Relaxed structures from a DFT study of Mo((CH3)3CNH2)((CH3)3CN)N adsorbed on Mo/N-terminated β-Mo2N(001)

They can include metastable forms and reference structures, such as a clean host or a free molecule. Learned potentials proposed many of the starting structures, and made any amorphous part.

A slab (C8H20Mo109N57), relaxed in rev-vdW-DF2 with the first 108 atoms held:
194
Lattice="12.7318 0 0 0 12.7318 0 0 0 30" pbc="T T F"
Mo 2.132 0 6
Mo 6.376 0 6
Mo 10.62 0 6
Mo 2.132 4.244 6
Mo 6.376 4.244 6
Mo 10.62 4.244 6
Mo 2.132 8.488 6
Mo 6.376 8.488 6
Mo 10.62 8.488 6
N 0.01 0 6.094
N 4.254 0 6.094
N 8.498 0 6.094
N 0.01 4.244 6.094
N 4.254 4.244 6.094
N 8.498 4.244 6.094
N 0.01 8.488 6.094
N 4.254 8.488 6.094
N 8.498 8.488 6.094
Mo 0.01 2.122 6.189
Mo 4.254 2.122 6.189
Mo 8.498 2.122 6.189
Mo 0.01 6.366 6.189
Mo 4.254 6.366 6.189
Mo 8.498 6.366 6.189
Mo 0.01 10.61 6.189
Mo 4.254 10.61 6.189
Mo 8.498 10.61 6.189
Mo 2.132 2.122 7.997
Mo 6.376 2.122 7.997
Mo 10.62 2.122 7.997
Mo 2.132 6.366 7.997
Mo 6.376 6.366 7.997
Mo 10.62 6.366 7.997
Mo 2.132 10.61 7.997
Mo 6.376 10.61 7.997
Mo 10.62 10.61 7.997
N 2.132 0 8.091
N 6.376 0 8.091
N 10.62 0 8.091
N 2.132 4.244 8.091
N 6.376 4.244 8.091
N 10.62 4.244 8.091
N 2.132 8.488 8.091
N 6.376 8.488 8.091
N 10.62 8.488 8.091
Mo 0.01 0 8.185
Mo 4.254 0 8.185
Mo 8.498 0 8.185
Mo 0.01 4.244 8.185
Mo 4.254 4.244 8.185
Mo 8.498 4.244 8.185
Mo 0.01 8.488 8.185
Mo 4.254 8.488 8.185
Mo 8.498 8.488 8.185
Mo 0.01 2.122 9.993
Mo 4.254 2.122 9.993
Mo 8.498 2.122 9.993
Mo 0.01 6.366 9.993
Mo 4.254 6.366 9.993
Mo 8.498 6.366 9.993
Mo 0.01 10.61 9.993
Mo 4.254 10.61 9.993
Mo 8.498 10.61 9.993
N 2.132 2.122 10.088
N 6.376 2.122 10.088
N 10.62 2.122 10.088
N 2.132 6.366 10.088
N 6.376 6.366 10.088
N 10.62 6.366 10.088
N 2.132 10.61 10.088
N 6.376 10.61 10.088
N 10.62 10.61 10.088
Mo 2.132 0 10.182
Mo 6.376 0 10.182
Mo 10.62 0 10.182
Mo 2.132 4.244 10.182
Mo 6.376 4.244 10.182
Mo 10.62 4.244 10.182
Mo 2.132 8.488 10.182
Mo 6.376 8.488 10.182
Mo 10.62 8.488 10.182
Mo 0.01 0 11.99
Mo 4.254 0 11.99
Mo 8.498 0 11.99
Mo 0.01 4.244 11.99
Mo 4.254 4.244 11.99
Mo 8.498 4.244 11.99
Mo 0.01 8.488 11.99
Mo 4.254 8.488 11.99
Mo 8.498 8.488 11.99
N 0.01 2.122 12.084
N 4.254 2.122 12.084
N 8.498 2.122 12.084
N 0.01 6.366 12.084
N 4.254 6.366 12.084
N 8.498 6.366 12.084
N 0.01 10.61 12.084
N 4.254 10.61 12.084
N 8.498 10.61 12.084
Mo 2.132 2.122 12.178
Mo 6.376 2.122 12.178
Mo 10.62 2.122 12.178
Mo 2.132 6.366 12.178
Mo 6.376 6.366 12.178
Mo 10.62 6.366 12.178
Mo 2.132 10.61 12.178
Mo 6.376 10.61 12.178
Mo 10.62 10.61 12.178
N 8.492 0.003 14.044
Mo 10.623 0.028 14.035
N 4.256 8.494 14.045
N 0.006 12.728 14.032
N 0.012 4.237 14.05
N 4.254 4.239 14.059
Mo 6.376 4.241 14.144
Mo 10.617 4.244 14.148
N 8.499 4.251 14.058
N 0.007 8.475 14.062
Mo 2.129 8.476 14.071
N 8.503 8.498 14.063
N 4.247 12.73 14.061
Mo 2.102 0.012 14.159
Mo 2.134 4.203 14.157
Mo 6.376 8.497 14.159
Mo 10.653 8.468 14.17
Mo 0.038 10.632 14.249
Mo 4.323 10.604 14.244
Mo 8.421 10.614 14.233
Mo 6.377 12.714 14.157
Mo 0.013 2.121 14.262
Mo 4.228 2.116 14.265
Mo 8.507 2.129 14.256
Mo 0.007 6.377 14.263
Mo 4.25 6.361 14.256
Mo 8.528 6.374 14.262
Mo 8.43 0.018 16.042
Mo 2.125 2.099 15.996
Mo 6.366 2.125 15.963
Mo 10.604 2.124 15.956
Mo 0.004 4.271 16.038
Mo 2.151 6.335 15.951
Mo 6.384 6.35 15.968
Mo 10.604 6.359 15.996
Mo 4.328 8.464 16.044
Mo 6.377 10.603 15.982
Mo 10.673 10.666 16.032
N 10.55 0.062 16.137
Mo 8.51 4.247 16.056
Mo 4.253 4.258 16.056
N 2.211 8.373 16.149
Mo 8.493 8.491 16.058
Mo 12.722 8.646 16.118
Mo 2.058 10.543 16.054
Mo 4.265 12.723 16.053
Mo 0.007 12.721 16.175
N 2.127 4.213 16.32
N 6.379 4.238 16.302
N 10.625 4.247 16.321
N 6.41 8.484 16.348
N 10.595 8.45 16.321
N 2.154 12.7 16.291
N 6.346 12.726 16.348
N 0.805 9.947 17.586
H 1.441 2.23 18.151
Mo 12.067 10.834 18.185
N 12.564 12.681 18.218
H 10.29 8.935 18.464
H 11.764 2.488 18.608
H 2.374 0.794 18.766
C 1.589 1.524 19.005
H 8.623 11.001 18.985
C 0.254 0.833 19.316
N 10.764 9.35 19.289
H 8.149 8.538 19.359
C 11.895 1.894 19.531
H 11.368 8.601 19.656
H 10.93 1.421 19.77
H 1.923 2.147 19.85
H 9.865 11.837 19.95
C 9.104 11.039 19.976
H 12.167 2.584 20.347
C 8.655 8.594 20.337
C 9.727 9.689 20.332
H 1.198 11.958 20.454
C 0.43 0.002 20.598
H 9.095 7.607 20.551
H 8.344 11.315 20.723
H 12.21 12.246 20.868
H 7.892 8.804 21.101
H 0.729 0.637 21.446
C 10.438 9.752 21.684
H 11.249 10.495 21.673
H 10.87 8.774 21.948
H 9.728 10.032 22.474

A slab (C8H20Mo109N57), relaxed in rev-vdW-DF2 with the first 108 atoms held:
194
Lattice="12.7318 0 0 0 12.7318 0 0 0 30" pbc="T T F"
Mo 2.132 0 6
Mo 6.376 0 6
Mo 10.62 0 6
Mo 2.132 4.244 6
Mo 6.376 4.244 6
Mo 10.62 4.244 6
Mo 2.132 8.488 6
Mo 6.376 8.488 6
Mo 10.62 8.488 6
N 0.01 0 6.094
N 4.254 0 6.094
N 8.498 0 6.094
N 0.01 4.244 6.094
N 4.254 4.244 6.094
N 8.498 4.244 6.094
N 0.01 8.488 6.094
N 4.254 8.488 6.094
N 8.498 8.488 6.094
Mo 0.01 2.122 6.189
Mo 4.254 2.122 6.189
Mo 8.498 2.122 6.189
Mo 0.01 6.366 6.189
Mo 4.254 6.366 6.189
Mo 8.498 6.366 6.189
Mo 0.01 10.61 6.189
Mo 4.254 10.61 6.189
Mo 8.498 10.61 6.189
Mo 2.132 2.122 7.997
Mo 6.376 2.122 7.997
Mo 10.62 2.122 7.997
Mo 2.132 6.366 7.997
Mo 6.376 6.366 7.997
Mo 10.62 6.366 7.997
Mo 2.132 10.61 7.997
Mo 6.376 10.61 7.997
Mo 10.62 10.61 7.997
N 2.132 0 8.091
N 6.376 0 8.091
N 10.62 0 8.091
N 2.132 4.244 8.091
N 6.376 4.244 8.091
N 10.62 4.244 8.091
N 2.132 8.488 8.091
N 6.376 8.488 8.091
N 10.62 8.488 8.091
Mo 0.01 0 8.185
Mo 4.254 0 8.185
Mo 8.498 0 8.185
Mo 0.01 4.244 8.185
Mo 4.254 4.244 8.185
Mo 8.498 4.244 8.185
Mo 0.01 8.488 8.185
Mo 4.254 8.488 8.185
Mo 8.498 8.488 8.185
Mo 0.01 2.122 9.993
Mo 4.254 2.122 9.993
Mo 8.498 2.122 9.993
Mo 0.01 6.366 9.993
Mo 4.254 6.366 9.993
Mo 8.498 6.366 9.993
Mo 0.01 10.61 9.993
Mo 4.254 10.61 9.993
Mo 8.498 10.61 9.993
N 2.132 2.122 10.088
N 6.376 2.122 10.088
N 10.62 2.122 10.088
N 2.132 6.366 10.088
N 6.376 6.366 10.088
N 10.62 6.366 10.088
N 2.132 10.61 10.088
N 6.376 10.61 10.088
N 10.62 10.61 10.088
Mo 2.132 0 10.182
Mo 6.376 0 10.182
Mo 10.62 0 10.182
Mo 2.132 4.244 10.182
Mo 6.376 4.244 10.182
Mo 10.62 4.244 10.182
Mo 2.132 8.488 10.182
Mo 6.376 8.488 10.182
Mo 10.62 8.488 10.182
Mo 0.01 0 11.99
Mo 4.254 0 11.99
Mo 8.498 0 11.99
Mo 0.01 4.244 11.99
Mo 4.254 4.244 11.99
Mo 8.498 4.244 11.99
Mo 0.01 8.488 11.99
Mo 4.254 8.488 11.99
Mo 8.498 8.488 11.99
N 0.01 2.122 12.084
N 4.254 2.122 12.084
N 8.498 2.122 12.084
N 0.01 6.366 12.084
N 4.254 6.366 12.084
N 8.498 6.366 12.084
N 0.01 10.61 12.084
N 4.254 10.61 12.084
N 8.498 10.61 12.084
Mo 2.132 2.122 12.178
Mo 6.376 2.122 12.178
Mo 10.62 2.122 12.178
Mo 2.132 6.366 12.178
Mo 6.376 6.366 12.178
Mo 10.62 6.366 12.178
Mo 2.132 10.61 12.178
Mo 6.376 10.61 12.178
Mo 10.62 10.61 12.178
Mo 6.374 0.029 14.025
N 8.504 0.004 14.045
N 0.008 8.495 14.044
N 4.258 12.728 14.033
N 0.01 4.239 14.059
N 4.252 4.236 14.05
Mo 6.379 4.243 14.149
Mo 10.62 4.24 14.144
N 8.497 4.251 14.058
Mo 2.136 8.477 14.073
N 4.258 8.474 14.06
N 8.492 8.498 14.063
N 0.017 12.73 14.062
Mo 2.163 0.011 14.162
Mo 2.13 4.202 14.157
Mo 6.343 8.468 14.171
Mo 10.62 8.498 14.157
Mo 4.221 10.632 14.247
Mo 8.578 10.613 14.233
Mo 12.673 10.604 14.244
Mo 10.618 12.714 14.159
Mo 0.036 2.115 14.265
Mo 4.25 2.12 14.262
Mo 8.489 2.128 14.257
Mo 0.013 6.361 14.256
Mo 4.256 6.377 14.263
Mo 8.466 6.374 14.262
Mo 2.112 6.335 15.95
Mo 8.567 0.009 16.046
Mo 2.137 2.1 15.996
Mo 6.392 2.123 15.954
Mo 10.628 2.124 15.963
Mo 4.258 4.269 16.037
Mo 10.611 6.348 15.968
Mo 6.397 6.359 15.993
Mo 12.669 8.461 16.043
Mo 10.616 10.602 15.983
Mo 6.33 10.669 16.033
N 6.443 0.061 16.121
Mo 8.486 4.246 16.056
Mo 0.012 4.258 16.056
Mo 8.503 8.493 16.061
Mo 4.271 8.65 16.114
Mo 2.206 10.544 16.057
Mo 0.001 12.723 16.053
N 2.053 8.372 16.154
Mo 4.253 12.716 16.175
N 2.137 4.213 16.323
N 6.37 4.247 16.323
N 10.617 4.237 16.302
N 6.398 8.45 16.321
N 10.588 8.482 16.343
N 2.109 12.702 16.3
N 10.652 12.725 16.348
N 3.46 9.946 17.587
H 2.816 2.204 18.186
Mo 4.936 10.83 18.182
N 4.456 12.68 18.214
H 5.244 2.508 18.512
H 6.781 8.96 18.467
H 1.946 0.766 18.865
C 2.727 1.513 19.058
H 5.441 6.991 19.06
C 4.087 0.85 19.315
N 6.426 9.518 19.268
C 5.175 1.926 19.45
H 7.231 10.103 19.534
H 6.157 1.465 19.64
H 4.137 8.082 19.587
H 2.422 2.143 19.909
C 5.059 7.577 19.913
H 7.801 7.286 19.958
H 4.943 2.626 20.269
C 6.102 8.579 20.406
H 3.229 11.992 20.54
C 4 0.043 20.621
H 4.806 6.874 20.72
C 7.391 7.854 20.808
H 4.971 12.302 20.841
H 8.158 8.567 21.149
H 4.611 9.896 21.29
H 3.745 0.692 21.473
H 7.195 7.148 21.628
C 5.555 9.404 21.569
H 6.274 10.176 21.885
H 5.358 8.753 22.433

A slab (C8H20Mo109N57), relaxed in rev-vdW-DF2 with the first 108 atoms held:
194
Lattice="12.7318 0 0 0 12.7318 0 0 0 30" pbc="T T F"
Mo 2.132 0 6
Mo 6.376 0 6
Mo 10.62 0 6
Mo 2.132 4.244 6
Mo 6.376 4.244 6
Mo 10.62 4.244 6
Mo 2.132 8.488 6
Mo 6.376 8.488 6
Mo 10.62 8.488 6
N 0.01 0 6.094
N 4.254 0 6.094
N 8.498 0 6.094
N 0.01 4.244 6.094
N 4.254 4.244 6.094
N 8.498 4.244 6.094
N 0.01 8.488 6.094
N 4.254 8.488 6.094
N 8.498 8.488 6.094
Mo 0.01 2.122 6.189
Mo 4.254 2.122 6.189
Mo 8.498 2.122 6.189
Mo 0.01 6.366 6.189
Mo 4.254 6.366 6.189
Mo 8.498 6.366 6.189
Mo 0.01 10.61 6.189
Mo 4.254 10.61 6.189
Mo 8.498 10.61 6.189
Mo 2.132 2.122 7.997
Mo 6.376 2.122 7.997
Mo 10.62 2.122 7.997
Mo 2.132 6.366 7.997
Mo 6.376 6.366 7.997
Mo 10.62 6.366 7.997
Mo 2.132 10.61 7.997
Mo 6.376 10.61 7.997
Mo 10.62 10.61 7.997
N 2.132 0 8.091
N 6.376 0 8.091
N 10.62 0 8.091
N 2.132 4.244 8.091
N 6.376 4.244 8.091
N 10.62 4.244 8.091
N 2.132 8.488 8.091
N 6.376 8.488 8.091
N 10.62 8.488 8.091
Mo 0.01 0 8.185
Mo 4.254 0 8.185
Mo 8.498 0 8.185
Mo 0.01 4.244 8.185
Mo 4.254 4.244 8.185
Mo 8.498 4.244 8.185
Mo 0.01 8.488 8.185
Mo 4.254 8.488 8.185
Mo 8.498 8.488 8.185
Mo 0.01 2.122 9.993
Mo 4.254 2.122 9.993
Mo 8.498 2.122 9.993
Mo 0.01 6.366 9.993
Mo 4.254 6.366 9.993
Mo 8.498 6.366 9.993
Mo 0.01 10.61 9.993
Mo 4.254 10.61 9.993
Mo 8.498 10.61 9.993
N 2.132 2.122 10.088
N 6.376 2.122 10.088
N 10.62 2.122 10.088
N 2.132 6.366 10.088
N 6.376 6.366 10.088
N 10.62 6.366 10.088
N 2.132 10.61 10.088
N 6.376 10.61 10.088
N 10.62 10.61 10.088
Mo 2.132 0 10.182
Mo 6.376 0 10.182
Mo 10.62 0 10.182
Mo 2.132 4.244 10.182
Mo 6.376 4.244 10.182
Mo 10.62 4.244 10.182
Mo 2.132 8.488 10.182
Mo 6.376 8.488 10.182
Mo 10.62 8.488 10.182
Mo 0.01 0 11.99
Mo 4.254 0 11.99
Mo 8.498 0 11.99
Mo 0.01 4.244 11.99
Mo 4.254 4.244 11.99
Mo 8.498 4.244 11.99
Mo 0.01 8.488 11.99
Mo 4.254 8.488 11.99
Mo 8.498 8.488 11.99
N 0.01 2.122 12.084
N 4.254 2.122 12.084
N 8.498 2.122 12.084
N 0.01 6.366 12.084
N 4.254 6.366 12.084
N 8.498 6.366 12.084
N 0.01 10.61 12.084
N 4.254 10.61 12.084
N 8.498 10.61 12.084
Mo 2.132 2.122 12.178
Mo 6.376 2.122 12.178
Mo 10.62 2.122 12.178
Mo 2.132 6.366 12.178
Mo 6.376 6.366 12.178
Mo 10.62 6.366 12.178
Mo 2.132 10.61 12.178
Mo 6.376 10.61 12.178
Mo 10.62 10.61 12.178
N 0.004 0.003 14.044
Mo 2.135 0.028 14.035
N 8.5 8.494 14.045
N 4.25 12.728 14.032
Mo 2.129 4.244 14.148
N 4.256 4.237 14.05
N 8.498 4.239 14.059
Mo 10.62 4.241 14.144
N 0.011 4.252 14.058
N 0.015 8.498 14.063
N 4.25 8.475 14.063
Mo 6.373 8.476 14.071
N 8.491 12.73 14.061
Mo 6.346 0.012 14.159
Mo 6.378 4.204 14.157
Mo 2.165 8.468 14.17
Mo 10.619 8.497 14.159
Mo 4.282 10.632 14.249
Mo 8.566 10.604 14.244
Mo 12.664 10.614 14.233
Mo 10.62 12.714 14.157
Mo 0.019 2.129 14.256
Mo 4.256 2.121 14.262
Mo 8.472 2.116 14.264
Mo 0.04 6.374 14.262
Mo 4.251 6.377 14.263
Mo 8.494 6.361 14.256
Mo 12.673 0.018 16.042
Mo 2.116 2.125 15.957
Mo 6.369 2.1 15.996
Mo 10.61 2.125 15.963
Mo 4.248 4.271 16.038
Mo 6.395 6.335 15.951
Mo 10.627 6.35 15.968
Mo 2.116 6.359 15.996
Mo 8.572 8.464 16.044
Mo 10.62 10.603 15.982
Mo 2.184 10.666 16.032
N 2.061 0.062 16.137
Mo 0.022 4.247 16.056
Mo 8.497 4.258 16.056
N 6.455 8.373 16.15
Mo 0.005 8.491 16.058
Mo 4.233 8.646 16.118
Mo 6.301 10.543 16.054
Mo 8.508 12.723 16.053
Mo 4.251 12.721 16.175
N 2.137 4.247 16.321
N 6.371 4.213 16.32
N 10.623 4.238 16.302
N 2.107 8.45 16.322
N 10.653 8.484 16.348
N 6.397 12.7 16.291
N 10.589 12.726 16.348
N 5.048 9.947 17.586
H 5.678 2.234 18.15
Mo 3.578 10.834 18.185
N 4.075 12.681 18.218
H 1.797 8.94 18.47
H 3.269 2.484 18.611
H 6.617 0.799 18.761
C 5.831 1.527 19.002
H 0.14 11.028 18.966
C 4.497 0.833 19.316
H 12.375 8.57 19.34
N 2.265 9.361 19.295
C 3.405 1.891 19.534
H 2.865 8.614 19.673
H 2.443 1.416 19.777
H 6.164 2.15 19.847
H 1.379 11.857 19.942
C 0.611 11.064 19.962
H 3.678 2.582 20.348
C 0.141 8.624 20.324
C 1.22 9.71 20.327
H 5.448 11.958 20.448
H 0.57 7.634 20.544
C 4.678 0 20.596
H 12.578 11.348 20.701
H 3.729 12.242 20.868
H 12.103 8.842 21.079
H 4.979 0.635 21.444
C 1.919 9.772 21.686
H 2.737 10.507 21.681
H 2.338 8.79 21.958
H 1.203 10.062 22.467

A slab (C8H20Mo109N57), relaxed in rev-vdW-DF2 with the first 108 atoms held:
194
Lattice="12.7318 0 0 0 12.7318 0 0 0 30" pbc="T T F"
Mo 2.132 0 6
Mo 6.376 0 6
Mo 10.62 0 6
Mo 2.132 4.244 6
Mo 6.376 4.244 6
Mo 10.62 4.244 6
Mo 2.132 8.488 6
Mo 6.376 8.488 6
Mo 10.62 8.488 6
N 0.01 0 6.094
N 4.254 0 6.094
N 8.498 0 6.094
N 0.01 4.244 6.094
N 4.254 4.244 6.094
N 8.498 4.244 6.094
N 0.01 8.488 6.094
N 4.254 8.488 6.094
N 8.498 8.488 6.094
Mo 0.01 2.122 6.189
Mo 4.254 2.122 6.189
Mo 8.498 2.122 6.189
Mo 0.01 6.366 6.189
Mo 4.254 6.366 6.189
Mo 8.498 6.366 6.189
Mo 0.01 10.61 6.189
Mo 4.254 10.61 6.189
Mo 8.498 10.61 6.189
Mo 2.132 2.122 7.997
Mo 6.376 2.122 7.997
Mo 10.62 2.122 7.997
Mo 2.132 6.366 7.997
Mo 6.376 6.366 7.997
Mo 10.62 6.366 7.997
Mo 2.132 10.61 7.997
Mo 6.376 10.61 7.997
Mo 10.62 10.61 7.997
N 2.132 0 8.091
N 6.376 0 8.091
N 10.62 0 8.091
N 2.132 4.244 8.091
N 6.376 4.244 8.091
N 10.62 4.244 8.091
N 2.132 8.488 8.091
N 6.376 8.488 8.091
N 10.62 8.488 8.091
Mo 0.01 0 8.185
Mo 4.254 0 8.185
Mo 8.498 0 8.185
Mo 0.01 4.244 8.185
Mo 4.254 4.244 8.185
Mo 8.498 4.244 8.185
Mo 0.01 8.488 8.185
Mo 4.254 8.488 8.185
Mo 8.498 8.488 8.185
Mo 0.01 2.122 9.993
Mo 4.254 2.122 9.993
Mo 8.498 2.122 9.993
Mo 0.01 6.366 9.993
Mo 4.254 6.366 9.993
Mo 8.498 6.366 9.993
Mo 0.01 10.61 9.993
Mo 4.254 10.61 9.993
Mo 8.498 10.61 9.993
N 2.132 2.122 10.088
N 6.376 2.122 10.088
N 10.62 2.122 10.088
N 2.132 6.366 10.088
N 6.376 6.366 10.088
N 10.62 6.366 10.088
N 2.132 10.61 10.088
N 6.376 10.61 10.088
N 10.62 10.61 10.088
Mo 2.132 0 10.182
Mo 6.376 0 10.182
Mo 10.62 0 10.182
Mo 2.132 4.244 10.182
Mo 6.376 4.244 10.182
Mo 10.62 4.244 10.182
Mo 2.132 8.488 10.182
Mo 6.376 8.488 10.182
Mo 10.62 8.488 10.182
Mo 0.01 0 11.99
Mo 4.254 0 11.99
Mo 8.498 0 11.99
Mo 0.01 4.244 11.99
Mo 4.254 4.244 11.99
Mo 8.498 4.244 11.99
Mo 0.01 8.488 11.99
Mo 4.254 8.488 11.99
Mo 8.498 8.488 11.99
N 0.01 2.122 12.084
N 4.254 2.122 12.084
N 8.498 2.122 12.084
N 0.01 6.366 12.084
N 4.254 6.366 12.084
N 8.498 6.366 12.084
N 0.01 10.61 12.084
N 4.254 10.61 12.084
N 8.498 10.61 12.084
Mo 2.132 2.122 12.178
Mo 6.376 2.122 12.178
Mo 10.62 2.122 12.178
Mo 2.132 6.366 12.178
Mo 6.376 6.366 12.178
Mo 10.62 6.366 12.178
Mo 2.132 10.61 12.178
Mo 6.376 10.61 12.178
Mo 10.62 10.61 12.178
N 0.003 0.005 14.046
Mo 2.137 0.029 14.036
N 4.256 4.235 14.048
N 8.5 8.494 14.044
N 4.25 12.729 14.033
Mo 2.128 4.245 14.143
N 8.498 4.239 14.059
Mo 10.62 4.24 14.145
N 0.01 4.252 14.057
N 0.016 8.499 14.064
N 4.251 8.474 14.061
Mo 6.374 8.476 14.066
N 8.489 12.73 14.063
Mo 6.346 0.009 14.167
Mo 6.377 4.201 14.157
Mo 2.164 8.468 14.172
Mo 10.618 8.497 14.158
Mo 4.285 10.632 14.246
Mo 8.563 10.605 14.246
Mo 12.663 10.615 14.232
Mo 10.621 12.714 14.159
Mo 0.021 2.129 14.257
Mo 4.256 2.121 14.264
Mo 8.47 2.115 14.267
Mo 0.038 6.376 14.262
Mo 4.249 6.376 14.261
Mo 8.495 6.361 14.256
Mo 6.394 6.334 15.949
Mo 12.681 0.011 16.047
Mo 2.112 2.127 15.956
Mo 6.366 2.101 16.003
Mo 10.61 2.125 15.963
Mo 4.244 4.283 16.035
Mo 10.628 6.35 15.968
Mo 2.11 6.361 15.996
Mo 8.573 8.463 16.043
Mo 10.623 10.603 15.983
Mo 2.178 10.67 16.024
N 2.072 0.068 16.139
Mo 0.025 4.248 16.056
Mo 8.5 4.264 16.055
N 6.455 8.371 16.143
Mo 0.008 8.496 16.061
Mo 4.228 8.64 16.114
Mo 6.297 10.535 16.053
Mo 8.514 12.725 16.056
Mo 4.268 12.721 16.179
N 2.137 4.248 16.322
N 6.37 4.212 16.316
N 10.626 4.238 16.303
N 2.107 8.453 16.327
N 10.654 8.482 16.343
N 6.41 12.69 16.297
N 10.597 12.726 16.347
N 5.037 9.92 17.589
H 6.462 1.58 18.233
Mo 3.58 10.843 18.162
N 4.147 12.675 18.219
H 4.912 2.563 18.264
H 1.808 8.925 18.519
C 5.577 1.896 18.838
C 4.798 0.667 19.329
N 2.058 9.599 19.268
H 1.203 10.16 19.385
H 6.539 12.087 19.351
H 3.379 7.25 19.466
H 5.994 2.468 19.681
H 2.989 1.802 19.754
H 4.448 8.546 20.047
H 0.896 7.273 20.061
C 5.775 12.455 20.052
C 3.697 1.15 20.289
C 3.558 7.95 20.299
C 2.338 8.839 20.54
H 5.247 11.578 20.462
H 3.133 0.292 20.686
H 6.273 0.239 20.887
C 1.109 7.985 20.874
H 0.217 8.615 21.021
H 4.123 1.711 21.136
H 3.775 7.359 21.2
H 3.487 10.474 21.407
C 2.607 9.858 21.645
H 1.278 7.412 21.797
H 1.744 10.528 21.788
H 2.798 9.346 22.599
